Relaxed structures from a DFT study of the reaction N-Zr(C5H5)(NMe2)2* + NH3 → N-Zr(C5H5)(NH2)(NMe2)* + HNMe2 (co-reactant's ligand exchange; following N-H* + ZrCp(NMe2)3 → N-Zr(C5H5)(NMe2)2* + HNMe2; the grafted Zr is bonded to one NH of the surface) on β-Si3N4(0001) with 6.0 NH2 and 6.0 NH per nm²

They can include metastable forms and reference structures, such as a clean host or a free molecule. Learned potentials proposed many of the starting structures, and made any amorphous part.

A slab (C7H57N71Si45Zr), relaxed in r2SCAN+rVV10 with the first 60 atoms held:
181
Lattice="13.1581 0 0 -6.5791 11.3953 0 0 0 27.5" pbc="T T F"
H 10.907 0.976 6
H 6.859 1.361 6
H 1.971 1.461 6
H 4.328 4.775 6
H 0.28 5.159 6
H 8.55 5.26 6
H -2.251 8.573 6
H 6.859 8.958 6
H 1.971 9.058 6
H 4.546 1.866 6.36
H -0.657 2.727 6.36
H 9.269 3.005 6.359
H -2.033 5.664 6.36
H 5.922 6.525 6.36
H 2.689 6.803 6.359
H 4.546 9.463 6.36
H -0.657 10.323 6.36
H -3.89 10.602 6.359
N 8.772 0 7.197
Si 10.487 0.212 7.197
Si 7.731 1.379 7.197
Si 1.52 2.207 7.197
N -0.203 2.392 7.197
N 4.609 2.426 7.197
N 8.752 2.779 7.197
N 2.193 3.798 7.197
Si 3.908 4.011 7.197
Si 1.152 5.177 7.197
Si 8.099 6.006 7.197
N -1.97 6.225 7.197
N 6.376 6.191 7.197
N 2.173 6.577 7.197
N -4.386 7.597 7.197
Si -2.672 7.809 7.197
Si 7.731 8.975 7.197
Si 1.52 9.804 7.197
N -0.203 9.989 7.197
N 4.609 10.023 7.197
N -4.406 10.375 7.197
N 4.386 0 8.649
N 10.985 1.02 8.649
N 1.97 1.372 8.649
N 6.783 1.406 8.649
Si 5.059 1.591 8.649
Si -1.152 2.42 8.649
Si 9.251 3.586 8.649
N -2.193 3.799 8.649
N 4.406 4.818 8.649
N 0.203 5.205 8.649
N 8.549 5.171 8.649
Si -1.52 5.389 8.649
Si 5.427 6.218 8.649
Si 2.672 7.384 8.649
N 4.386 7.597 8.649
N -2.173 8.617 8.649
N 1.97 8.969 8.649
N 6.782 9.003 8.649
Si 5.059 9.188 8.649
Si -1.152 10.017 8.649
Si -3.908 11.183 8.649
N 8.772 0.001 10.132
Si 10.493 0.201 10.101
Si 7.737 1.391 10.103
Si 1.505 2.207 10.105
N -0.22 2.393 10.096
N 4.615 2.411 10.096
N 8.758 2.793 10.095
N 2.191 3.797 10.134
Si 3.913 3.998 10.103
Si 1.157 5.189 10.106
Si 8.084 6.007 10.101
N -1.962 6.212 10.094
N 6.36 6.188 10.094
N 2.181 6.589 10.091
N -4.385 7.597 10.133
Si -2.664 7.797 10.102
Si 7.739 8.988 10.101
Si 1.506 9.805 10.101
N -0.219 9.989 10.095
N 4.618 10.011 10.093
N -4.397 10.39 10.094
Si 2.672 7.398 11.549
N 10.991 1.004 11.555
N 1.944 1.374 11.566
N 6.794 1.423 11.559
Si 5.073 1.59 11.56
Si -1.169 2.414 11.554
Si 9.243 3.603 11.555
N 10.96 3.802 11.645
N 4.411 4.795 11.556
N 0.216 5.227 11.561
N 8.528 5.175 11.557
Si -1.502 5.386 11.554
Si 5.413 6.201 11.554
N 4.389 7.595 11.638
N -2.164 8.598 11.558
N 1.953 8.971 11.553
N 6.797 9.021 11.555
Si 5.077 9.18 11.551
Si -1.161 10.006 11.557
Si -3.91 11.198 11.555
N 4.387 0 11.651
N -0.17 2.444 12.938
N 4.551 2.452 12.942
N 8.757 2.726 12.94
N -2.036 6.245 12.937
N 6.421 6.225 12.933
N 2.194 6.519 12.927
N -0.153 10.02 12.94
N 4.561 10.042 12.93
N -4.387 10.309 12.936
Si 10.482 0.22 13.014
Si 7.727 1.363 13.02
Si 1.523 2.214 13.027
Si 3.892 4.031 13.029
Si 1.143 5.173 13.039
Si 8.11 6.01 13.017
Si -2.687 7.824 13.018
Si 7.722 8.96 13.019
Si 1.543 9.804 13.016
N 8.775 -0.001 13.181
N 2.185 3.799 13.196
N 8.769 7.597 13.187
H 4.163 1.824 13.643
H 9.516 2.675 13.619
H -0.531 3.087 13.64
H -2.483 5.612 13.601
H 2.96 6.462 13.599
H 6.072 6.892 13.62
H 4.145 9.411 13.614
H -3.615 10.234 13.599
H -0.483 10.714 13.611
H -0.543 5.929 14.329
H 1.799 0.349 14.38
N 10.92 1.099 14.431
N 2.009 1.34 14.446
N 6.726 1.293 14.428
N 4.336 4.945 14.416
N 8.669 5.177 14.429
N -2.239 8.729 14.419
N 6.721 8.903 14.427
N 2.112 8.965 14.415
N 0.193 5.232 14.466
H 1.845 7.995 14.515
H -1.267 8.979 14.528
H 6.055 9.653 14.55
H 11.889 1.337 14.592
H 6.066 2.045 14.57
H 8.357 4.223 14.55
H 5.311 5.149 14.571
H 10.487 0.748 15.274
H 7.218 1.068 15.282
H 1.575 1.704 15.288
H 3.832 4.725 15.268
H 8.564 5.708 15.283
H -2.656 8.43 15.288
H 7.225 8.716 15.284
H 2.035 9.472 15.285
H -2.204 4.42 15.885
H 2.786 3.056 16.075
H 0.225 7.867 16.095
H 10.422 2.785 16.209
Zr 0.622 4.711 16.422
C 11.033 3.603 16.611
N 2.442 3.776 16.704
N -0.744 3.202 16.798
C 0.356 7.206 16.938
H 2.564 7.169 17.216
H 11.996 1.204 17.334
H -1.733 6.572 17.386
H 3.106 3.88 17.458
C 1.584 6.838 17.528
H 10.569 3.94 17.555
C -0.678 6.517 17.615
C -0.629 2.091 17.713
H 0.418 1.821 17.856
C -0.09 5.732 18.636
C 1.306 5.929 18.58
H -1.06 2.318 18.704
H 2.036 5.457 19.22
H -0.617 5.083 19.321

A slab (C7H57N71Si45Zr), relaxed in r2SCAN+rVV10 with the first 60 atoms held:
181
Lattice="13.1581 0 0 -6.5791 11.3953 0 0 0 27.5" pbc="T T F"
H 10.907 0.976 6
H 6.859 1.361 6
H 1.971 1.461 6
H 4.328 4.775 6
H 0.28 5.159 6
H 8.55 5.26 6
H -2.251 8.573 6
H 6.859 8.958 6
H 1.971 9.058 6
H 4.546 1.866 6.36
H -0.657 2.727 6.36
H 9.269 3.005 6.359
H -2.033 5.664 6.36
H 5.922 6.525 6.36
H 2.689 6.803 6.359
H 4.546 9.463 6.36
H -0.657 10.323 6.36
H -3.89 10.602 6.359
N 8.772 0 7.197
Si 10.487 0.212 7.197
Si 7.731 1.379 7.197
Si 1.52 2.207 7.197
N -0.203 2.392 7.197
N 4.609 2.426 7.197
N 8.752 2.779 7.197
N 2.193 3.798 7.197
Si 3.908 4.011 7.197
Si 1.152 5.177 7.197
Si 8.099 6.006 7.197
N -1.97 6.225 7.197
N 6.376 6.191 7.197
N 2.173 6.577 7.197
N -4.386 7.597 7.197
Si -2.672 7.809 7.197
Si 7.731 8.975 7.197
Si 1.52 9.804 7.197
N -0.203 9.989 7.197
N 4.609 10.023 7.197
N -4.406 10.375 7.197
N 4.386 0 8.649
N 10.985 1.02 8.649
N 1.97 1.372 8.649
N 6.783 1.406 8.649
Si 5.059 1.591 8.649
Si -1.152 2.42 8.649
Si 9.251 3.586 8.649
N -2.193 3.799 8.649
N 4.406 4.818 8.649
N 0.203 5.205 8.649
N 8.549 5.171 8.649
Si -1.52 5.389 8.649
Si 5.427 6.218 8.649
Si 2.672 7.384 8.649
N 4.386 7.597 8.649
N -2.173 8.617 8.649
N 1.97 8.969 8.649
N 6.782 9.003 8.649
Si 5.059 9.188 8.649
Si -1.152 10.017 8.649
Si -3.908 11.183 8.649
N 8.773 -0.001 10.133
Si 10.494 0.2 10.101
Si 7.738 1.389 10.102
Si 1.506 2.209 10.102
N -0.22 2.392 10.096
N 4.615 2.412 10.094
N 8.76 2.791 10.094
N 2.19 3.799 10.128
Si 3.912 3.998 10.1
Si 1.157 5.191 10.107
Si 8.085 6.007 10.101
N -1.964 6.21 10.094
N 6.361 6.191 10.094
N 2.181 6.591 10.092
N -4.385 7.597 10.133
Si -2.665 7.797 10.102
Si 7.739 8.988 10.102
Si 1.505 9.804 10.103
N -0.22 9.989 10.096
N 4.619 10.011 10.094
N -4.397 10.389 10.096
N 4.412 4.799 11.55
Si 2.673 7.401 11.55
N 10.991 1.001 11.558
N 1.948 1.377 11.557
N 6.795 1.417 11.556
Si 5.075 1.589 11.557
Si -1.163 2.408 11.557
Si 9.244 3.6 11.554
N 0.216 5.23 11.565
N 8.528 5.172 11.556
Si -1.503 5.383 11.553
Si 5.414 6.203 11.554
N 4.391 7.598 11.64
N -2.166 8.597 11.559
N 1.952 8.972 11.557
N 6.796 9.017 11.557
Si 5.078 9.183 11.554
Si -1.165 10.008 11.557
Si -3.915 11.2 11.561
N 4.384 0.002 11.652
N 10.963 3.796 11.652
N -0.155 2.427 12.941
N 4.574 2.461 12.938
N 8.753 2.721 12.936
N -2.052 6.234 12.938
N 6.413 6.207 12.939
N 2.201 6.522 12.928
N -0.157 10.022 12.938
N 4.562 10.046 12.937
N -4.409 10.321 12.942
Si 10.474 0.221 13.017
Si 7.721 1.359 13.02
Si 1.543 2.218 13.02
Si 3.9 4.031 13.019
Si 1.155 5.173 13.039
Si 8.104 6.006 13.015
Si -2.692 7.825 13.018
Si 7.719 8.959 13.023
Si 1.536 9.802 13.022
N 2.196 3.803 13.167
N 8.764 7.593 13.184
N 2.192 11.392 13.189
H 4.164 1.83 13.626
H 9.514 2.665 13.612
H -0.5 3.092 13.631
H -2.549 5.605 13.572
H 2.97 6.466 13.596
H 6.063 6.868 13.631
H 4.147 9.411 13.617
H -3.66 10.285 13.633
H -0.495 10.701 13.619
H -0.661 5.782 14.201
N 10.926 1.128 14.42
N 6.724 1.294 14.43
N 2.104 1.395 14.427
N 4.296 4.927 14.431
N 8.673 5.168 14.424
N -2.233 8.72 14.424
N 6.716 8.883 14.43
N 2.091 8.959 14.423
H 11.912 1.313 14.539
H 8.341 4.221 14.547
N 0.186 5.251 14.451
H 1.841 7.985 14.524
H -1.246 8.927 14.5
H 1.801 0.451 14.613
H 6.061 2.043 14.57
H 6.052 9.63 14.569
H 5.252 5.116 14.682
H 3.682 4.782 15.222
H 10.502 0.818 15.284
H 7.218 1.072 15.283
H 2.177 1.957 15.262
H 8.573 5.701 15.277
H -2.571 8.312 15.286
H 7.211 8.662 15.283
H 2.066 9.464 15.297
H 10.861 3.614 15.59
H 0.223 7.915 16.247
C -1.823 3.797 16.543
Zr 0.28 5.217 16.5
H -0.354 2.124 16.695
N -0.009 7.209 16.938
H 3.719 3.274 16.959
C -0.793 3.013 17.127
N 2.243 4.792 17.069
H 4.154 5.72 17.1
H 2.064 2.7 17.219
H -2.808 5.66 17.246
H 2.775 6.827 17.191
C -2.094 4.868 17.419
C 2.766 3.501 17.463
C 3.141 5.851 17.51
H -0.535 7.652 17.678
C -0.447 3.596 18.37
H 2.957 3.451 18.547
C -1.241 4.749 18.544
H 3.239 5.864 18.606
H 0.311 3.24 19.051
H -1.196 5.427 19.383

A slab (C7H57N71Si45Zr), relaxed in r2SCAN+rVV10 with the first 60 atoms held:
181
Lattice="13.1581 0 0 -6.5791 11.3953 0 0 0 27.5" pbc="T T F"
H 10.907 0.976 6
H 6.859 1.361 6
H 1.971 1.461 6
H 4.328 4.775 6
H 0.28 5.159 6
H 8.55 5.26 6
H -2.251 8.573 6
H 6.859 8.958 6
H 1.971 9.058 6
H 4.546 1.866 6.36
H -0.657 2.727 6.36
H 9.268 3.005 6.359
H -2.033 5.664 6.36
H 5.922 6.525 6.36
H 2.69 6.803 6.359
H 4.546 9.463 6.36
H -0.657 10.323 6.36
H -3.89 10.602 6.359
N 8.772 0 7.197
Si 10.487 0.212 7.197
Si 7.731 1.378 7.197
Si 1.52 2.207 7.197
N -0.203 2.392 7.197
N 4.609 2.426 7.197
N 8.752 2.779 7.197
N 2.193 3.798 7.197
Si 3.908 4.011 7.197
Si 1.152 5.177 7.197
Si 8.099 6.006 7.197
N -1.97 6.225 7.197
N 6.376 6.19 7.197
N 2.173 6.577 7.197
N -4.386 7.597 7.197
Si -2.672 7.809 7.197
Si 7.731 8.975 7.197
Si 1.52 9.804 7.197
N -0.203 9.989 7.197
N 4.609 10.023 7.197
N -4.406 10.375 7.197
N 4.386 0 8.649
N 10.985 1.02 8.649
N 1.97 1.372 8.649
N 6.782 1.406 8.649
Si 5.059 1.591 8.649
Si -1.152 2.42 8.649
Si 9.251 3.586 8.649
N -2.193 3.798 8.649
N 4.406 4.818 8.649
N 0.203 5.205 8.649
N 8.549 5.171 8.649
Si -1.52 5.39 8.649
Si 5.427 6.218 8.649
Si 2.672 7.384 8.649
N 4.386 7.597 8.649
N -2.173 8.617 8.649
N 1.97 8.969 8.649
N 6.782 9.003 8.649
Si 5.059 9.188 8.649
Si -1.152 10.017 8.649
Si -3.908 11.183 8.649
N 8.773 -0.001 10.129
Si 10.493 0.201 10.103
Si 7.74 1.389 10.099
Si 1.505 2.208 10.103
N -0.22 2.391 10.096
N 4.615 2.414 10.093
N 8.76 2.792 10.094
N 2.19 3.798 10.13
Si 3.91 4 10.102
Si 1.156 5.19 10.109
Si 8.083 6.006 10.102
N -1.962 6.21 10.096
N 6.359 6.19 10.096
N 2.18 6.591 10.093
N -4.386 7.597 10.133
Si -2.665 7.795 10.101
Si 7.738 8.988 10.103
Si 1.506 9.804 10.101
N -0.22 9.988 10.095
N 4.618 10.012 10.095
N -4.397 10.39 10.096
Si 5.079 1.587 11.547
N 10.986 1.003 11.558
N 1.95 1.377 11.558
N 6.797 1.414 11.552
Si -1.163 2.406 11.558
Si 9.246 3.602 11.555
N 4.407 4.8 11.554
N 0.219 5.226 11.568
N 8.527 5.174 11.559
Si -1.499 5.383 11.556
Si 5.41 6.205 11.555
Si 2.67 7.399 11.553
N 4.388 7.6 11.643
N -2.167 8.597 11.558
N 1.951 8.973 11.555
N 6.795 9.022 11.558
Si 5.075 9.186 11.556
Si -1.164 10.005 11.556
Si -3.913 11.202 11.557
N 4.386 0.001 11.653
N -2.193 3.797 11.652
N -0.155 2.408 12.937
N 4.582 2.466 12.925
N 8.752 2.726 12.938
N -2.047 6.24 12.936
N 6.411 6.214 12.94
N 2.194 6.52 12.931
N -0.158 10.02 12.937
N 4.562 10.051 12.939
N -4.393 10.314 12.941
Si 10.477 0.228 13.024
Si 7.724 1.363 13.015
Si 1.54 2.216 13.026
Si 3.898 4.033 13.026
Si 8.102 6.007 13.018
Si -2.694 7.822 13.015
Si 7.717 8.961 13.023
Si 1.538 9.805 13.017
Si 1.148 5.17 13.051
N 8.77 -0.001 13.186
N 2.195 3.799 13.182
N 8.762 7.595 13.188
H 9.515 2.669 13.613
H -2.508 5.603 13.586
H 2.944 6.494 13.619
H 6.059 6.873 13.633
H 4.159 9.417 13.627
H -3.611 10.218 13.59
H -0.5 10.696 13.619
H 4.296 1.824 13.653
H -0.525 3.02 13.661
H -0.591 5.875 14.276
N 10.895 1.132 14.435
N 6.726 1.31 14.433
N 4.313 4.889 14.449
N 8.654 5.169 14.432
N -2.244 8.732 14.417
N 6.719 8.898 14.433
N 2.086 8.96 14.422
H 1.949 0.383 14.482
N 1.965 1.393 14.481
H 8.352 4.208 14.521
N 0.188 5.242 14.468
H 1.769 8.006 14.53
H -1.261 8.933 14.534
H 11.86 1.353 14.634
H 6.142 2.117 14.607
H 6.068 9.659 14.57
H 5.267 5.106 14.685
H 2.688 1.769 15.075
H 3.695 4.767 15.244
H 10.405 0.853 15.273
H 7.234 1.053 15.269
H 8.487 5.679 15.29
H -2.664 8.417 15.28
H 7.227 8.698 15.284
H 2.02 9.479 15.286
H -2.452 6.048 15.842
H 0.625 2.035 15.95
Zr 0.356 4.658 16.451
H 2.14 7.025 16.528
N 0.137 2.635 16.621
H 3.81 6.481 16.638
C -1.88 5.876 16.741
H -0.543 7.656 16.849
N 2.344 4.983 16.997
C 2.809 6.355 17.077
H -0.457 2.071 17.211
C -0.866 6.713 17.268
H 10.529 3.893 17.398
H 4.231 4.111 17.4
C -1.971 4.733 17.562
H 2.821 3.074 17.713
C 3.192 4.098 17.77
H 2.861 6.712 18.119
C -0.334 6.085 18.42
C -1.014 4.857 18.596
H 3.231 4.389 18.832
H 0.459 6.467 19.045
H -0.821 4.134 19.375

A slab (C7H57N71Si45Zr), relaxed in r2SCAN+rVV10 with the first 60 atoms held:
181
Lattice="13.1581 0 0 -6.5791 11.3953 0 0 0 27.5" pbc="T T F"
H 10.907 0.976 6
H 6.859 1.361 6
H 1.971 1.461 6
H 4.328 4.775 6
H 0.28 5.159 6
H 8.55 5.26 6
H -2.251 8.573 6
H 6.859 8.958 6
H 1.971 9.058 6
H 4.546 1.866 6.36
H -0.657 2.727 6.36
H 9.269 3.005 6.359
H -2.033 5.664 6.36
H 5.922 6.525 6.36
H 2.689 6.803 6.359
H 4.546 9.463 6.36
H -0.657 10.323 6.36
H -3.89 10.602 6.359
N 8.772 0 7.197
Si 10.487 0.212 7.197
Si 7.731 1.379 7.197
Si 1.52 2.207 7.197
N -0.203 2.392 7.197
N 4.609 2.426 7.197
N 8.752 2.779 7.197
N 2.193 3.798 7.197
Si 3.908 4.011 7.197
Si 1.152 5.177 7.197
Si 8.099 6.006 7.197
N -1.97 6.225 7.197
N 6.376 6.191 7.197
N 2.173 6.577 7.197
N -4.386 7.597 7.197
Si -2.672 7.809 7.197
Si 7.731 8.975 7.197
Si 1.52 9.804 7.197
N -0.203 9.989 7.197
N 4.609 10.023 7.197
N -4.406 10.375 7.197
N 4.386 0 8.649
N 10.985 1.02 8.649
N 1.97 1.372 8.649
N 6.783 1.406 8.649
Si 5.059 1.591 8.649
Si -1.152 2.42 8.649
Si 9.251 3.586 8.649
N -2.193 3.799 8.649
N 4.406 4.818 8.649
N 0.203 5.205 8.649
N 8.549 5.171 8.649
Si -1.52 5.389 8.649
Si 5.427 6.218 8.649
Si 2.672 7.384 8.649
N 4.386 7.597 8.649
N -2.173 8.617 8.649
N 1.97 8.969 8.649
N 6.782 9.003 8.649
Si 5.059 9.188 8.649
Si -1.152 10.017 8.649
Si -3.908 11.183 8.649
N 8.773 -0.001 10.13
Si 10.494 0.2 10.1
Si 7.739 1.39 10.1
Si 1.506 2.209 10.1
N -0.219 2.393 10.096
N 4.613 2.414 10.091
N 8.762 2.792 10.094
N 2.19 3.799 10.131
Si 3.911 4 10.101
Si 1.156 5.19 10.111
Si 8.085 6.007 10.101
N -1.96 6.21 10.097
N 6.361 6.191 10.094
N 2.18 6.59 10.094
N -4.385 7.597 10.132
Si -2.664 7.796 10.102
Si 7.738 8.987 10.102
Si 1.505 9.804 10.099
N -0.22 9.99 10.094
N 4.618 10.011 10.094
N -4.399 10.389 10.095
N 4.382 0.003 11.646
N 10.991 1.004 11.554
N 1.948 1.376 11.555
N 6.792 1.421 11.551
Si 5.073 1.589 11.551
Si -1.16 2.408 11.559
Si 9.247 3.602 11.555
N 4.412 4.801 11.553
N 0.22 5.226 11.575
N 8.533 5.175 11.555
Si -1.499 5.385 11.559
Si 5.416 6.204 11.556
Si 2.67 7.399 11.554
N 4.389 7.598 11.645
N -2.167 8.598 11.558
N 1.948 8.971 11.552
N 6.795 9.017 11.558
Si 5.075 9.184 11.556
Si -1.168 10.008 11.553
Si -3.915 11.199 11.558
N -2.19 3.797 11.655
N -0.15 2.423 12.947
N 4.574 2.458 12.934
N 8.748 2.73 12.937
N -2.038 6.239 12.943
N 6.419 6.207 12.94
N 2.197 6.522 12.939
N -0.165 10.027 12.935
N 4.553 10.049 12.935
N -4.405 10.318 12.94
Si 10.461 0.224 13.007
Si 7.715 1.37 13.015
Si 1.552 2.216 13.017
Si 3.904 4.028 13.021
Si 8.112 6.005 13.018
Si -2.686 7.824 13.02
Si 7.721 8.957 13.022
Si 1.529 9.815 13.005
Si 1.15 5.17 13.058
N 8.76 0.005 13.169
N 2.2 3.801 13.178
N 8.769 7.594 13.184
H 4.162 1.824 13.617
H 9.504 2.675 13.618
H -0.486 3.113 13.618
H -2.512 5.609 13.593
H 2.969 6.466 13.603
H 6.07 6.867 13.633
H 4.131 9.417 13.615
H -3.65 10.273 13.624
H -0.499 10.713 13.612
H -0.622 5.793 14.305
N 10.901 1.136 14.406
N 6.722 1.299 14.429
N 2.138 1.385 14.411
N 4.321 4.912 14.438
N 8.682 5.172 14.426
H 1.82 7.998 14.445
N -2.229 8.718 14.43
N 6.718 8.888 14.429
N 2.093 8.97 14.398
H 11.887 1.336 14.476
N 0.207 5.216 14.493
H -1.242 8.928 14.499
H 1.853 0.435 14.594
H 6.059 2.048 14.571
H 8.349 4.228 14.567
H 6.05 9.636 14.557
H 5.288 5.091 14.656
H 2.233 1.937 15.25
H 10.545 0.768 15.278
H 7.226 1.083 15.278
H 3.752 4.716 15.252
H 8.632 5.715 15.277
H -2.554 8.281 15.284
H 7.221 8.694 15.284
H 1.968 9.446 15.28
H -0.012 1.995 15.732
H 3.47 6.83 16.153
H 1.735 7.094 16.16
H 10.872 3.328 16.293
C -0.233 2.543 16.633
Zr 0.348 4.986 16.555
C 2.563 6.695 16.76
C -1.421 3.247 16.937
H -0.507 7.559 16.884
N 2.318 5.302 17.096
N -0.74 6.625 17.203
H 4.345 4.849 17.476
C 0.668 2.72 17.707
H 2.639 7.327 17.657
H 1.661 2.301 17.768
H -1.472 6.704 17.891
C 3.356 4.792 17.956
C -1.249 3.847 18.209
H 3.173 3.751 18.218
C 0.038 3.52 18.686
H -1.975 4.463 18.718
H 3.427 5.37 18.891
H 0.476 3.853 19.614
